Relaxed surfaces of CaSiO3 (P21/c)

Miller indices refer to the conventional cell with roughly a = 7.3 Å, b = 5.9 Å, c = 13.2 Å, beta = 117.0°. A slab's termination, or an adsorbate's site, needn't be the most stable one. Unless it was free, the lattice is the bulk crystal's, which may come from another functional.

A (10-2) slab (16 Ca, 48 O and 16 Si atoms), relaxed in r2SCAN with the first 36 atoms held:
80
Lattice="5.9198 0 0 0 14.5686 0 0 0 27.0649" pbc="T T F"
O 0.652 6.935 11.407
O 2.308 14.219 11.407
Si 5.389 3.062 11.622
Si 3.49 10.347 11.622
O 0.748 2.118 11.774
O 2.212 9.402 11.774
O 2.246 4.93 11.871
O 0.714 12.214 11.871
O 3.963 2.591 12.191
O 4.916 9.875 12.191
O 5.561 4.587 12.254
O 3.319 11.872 12.254
Si 0.912 5.622 12.413
Si 2.048 12.907 12.413
O 3.979 6.956 13.199
O 4.901 14.24 13.199
Ca 2.33 1.288 13.327
Ca 0.63 8.573 13.327
Ca 3.59 4.639 13.738
Ca 5.29 11.923 13.738
O 1.019 6.256 13.866
O 1.941 13.54 13.866
Si 5.008 0.305 14.652
Si 3.872 7.589 14.652
O 0.359 1.34 14.811
O 2.601 8.624 14.811
O 1.956 3.337 14.874
O 1.004 10.621 14.874
O 3.674 0.998 15.193
O 5.206 8.282 15.193
O 5.172 3.809 15.291
O 3.708 11.094 15.291
Si 0.53 2.865 15.443
Si 2.43 10.149 15.443
O 3.612 6.277 15.658
O 5.268 13.561 15.658
O 5.015 3.737 7.556
O 3.864 11.022 7.556
Ca 5.408 1.698 8.244
Ca 3.471 8.983 8.244
Si 4.957 4.581 8.899
Si 3.923 11.865 8.899
O 0.224 5.72 9.071
O 2.736 13.004 9.071
O 1.195 0.66 9.248
O 1.765 7.944 9.248
O 3.57 5.123 9.483
O 5.309 12.407 9.483
O 3.855 0.82 9.609
O 5.025 8.104 9.609
Si 0.434 7.195 9.74
Si 2.526 14.479 9.74
O 5.39 3.324 9.982
O 3.49 10.609 9.982
Ca 2.487 3.22 10.421
Ca 0.473 10.505 10.421
Ca 3.313 6.945 10.969
Ca 5.566 14.229 10.969
Ca 0.354 6.267 16.096
Ca 2.606 13.551 16.096
Ca 3.433 2.707 16.643
Ca 5.447 9.991 16.643
O 0.53 2.603 17.083
O 2.43 9.887 17.083
Si 3.394 6.017 17.325
Si 5.486 13.301 17.325
O 2.065 5.108 17.456
O 0.895 12.392 17.456
O 2.35 0.804 17.582
O 0.61 8.089 17.582
O 4.725 5.268 17.816
O 4.155 12.552 17.816
O 5.696 0.208 17.994
O 3.184 7.492 17.994
Si 0.963 1.346 18.166
Si 1.997 8.631 18.166
Ca 0.512 4.229 18.82
Ca 2.448 11.513 18.82
O 0.905 2.19 19.509
O 2.055 9.474 19.509

A (10-2) slab (24 Ca, 72 O and 24 Si atoms), relaxed in r2SCAN with the first 48 atoms held:
120
Lattice="5.9198 0 0 0 14.5686 0 0 0 32.7536" pbc="T T F"
O 3.979 6.956 13.199
O 4.901 14.24 13.199
Ca 2.33 1.288 13.327
Ca 0.63 8.573 13.327
Ca 3.59 4.639 13.738
Ca 5.29 11.923 13.738
O 1.019 6.256 13.866
O 1.941 13.54 13.866
Si 5.008 0.305 14.652
Si 3.872 7.589 14.652
O 0.359 1.34 14.811
O 2.601 8.624 14.811
O 1.956 3.337 14.874
O 1.004 10.621 14.874
O 3.674 0.998 15.193
O 5.206 8.282 15.193
O 5.172 3.809 15.291
O 3.708 11.094 15.291
Si 0.53 2.865 15.443
Si 2.43 10.149 15.443
O 3.612 6.277 15.658
O 5.268 13.561 15.658
Ca 0.446 6.15 16.05
Ca 2.513 13.434 16.05
Ca 3.406 2.741 16.703
Ca 5.473 10.026 16.703
O 0.652 2.615 17.096
O 2.308 9.899 17.096
Si 3.49 6.026 17.31
Si 5.389 13.31 17.31
O 2.212 5.082 17.462
O 0.748 12.366 17.462
O 2.246 0.609 17.56
O 0.714 7.893 17.56
O 5.561 0.267 17.943
O 4.916 5.554 17.88
O 3.319 7.551 17.943
O 3.963 12.839 17.88
Si 0.912 1.302 18.101
Si 2.048 8.586 18.101
O 3.979 2.636 18.888
O 4.901 9.92 18.888
Ca 0.63 4.252 19.015
Ca 2.33 11.536 19.015
Ca 3.59 0.319 19.427
Ca 5.29 7.603 19.427
O 1.019 1.935 19.555
O 1.941 9.219 19.555
O 5.004 3.667 7.613
O 3.876 10.951 7.613
Ca 5.558 1.673 8.26
Ca 3.322 8.958 8.26
Si 5.013 4.538 8.94
Si 3.867 11.822 8.94
O 0.209 5.759 8.955
O 2.751 13.043 8.955
O 1.417 0.807 9.302
O 1.543 8.092 9.302
O 4.087 0.704 9.593
O 3.635 5.007 9.602
O 4.792 7.989 9.593
O 5.245 12.291 9.602
Si 0.271 7.201 9.722
Si 2.688 14.486 9.722
O 5.684 3.375 10.024
O 3.196 10.659 10.024
Ca 2.327 3.23 10.406
Ca 0.633 10.515 10.406
Ca 3.216 6.915 11.019
Ca 5.663 14.199 11.019
O 0.498 6.861 11.363
O 2.462 14.145 11.363
Si 5.386 3.023 11.637
Si 3.494 10.308 11.637
O 0.679 2.03 11.931
O 2.155 4.924 11.895
O 2.281 9.314 11.931
O 0.805 12.208 11.895
O 3.883 2.6 12.022
O 4.997 9.885 12.022
O 5.507 4.519 12.362
Si 0.811 5.606 12.432
O 3.373 11.804 12.362
Si 2.149 12.891 12.432
Si 3.771 3.285 20.321
Si 5.109 10.569 20.321
O 2.547 4.372 20.391
O 0.413 11.656 20.391
O 0.923 6.291 20.731
O 2.037 13.575 20.731
O 3.639 6.861 20.822
O 5.241 14.145 20.822
O 5.115 3.967 20.859
O 3.764 11.251 20.859
Si 2.426 5.868 21.116
Si 0.534 13.152 21.116
O 3.457 2.03 21.391
O 5.422 9.315 21.391
Ca 0.257 1.976 21.735
Ca 2.703 9.261 21.735
Ca 5.287 5.661 22.348
Ca 3.593 12.945 22.348
O 2.724 5.516 22.73
O 0.236 12.8 22.73
Si 3.231 1.69 23.032
Si 5.648 8.974 23.032
O 1.832 0.903 23.16
O 0.675 3.884 23.152
O 1.128 8.187 23.16
O 2.285 11.169 23.152
O 4.503 0.799 23.451
O 4.377 8.084 23.451
O 3.168 3.132 23.798
Si 2.053 4.353 23.814
O 5.711 10.416 23.798
Si 0.907 11.638 23.814
Ca 2.598 7.218 24.494
Ca 0.362 14.502 24.494
O 2.044 5.224 25.141
O 0.916 12.509 25.141
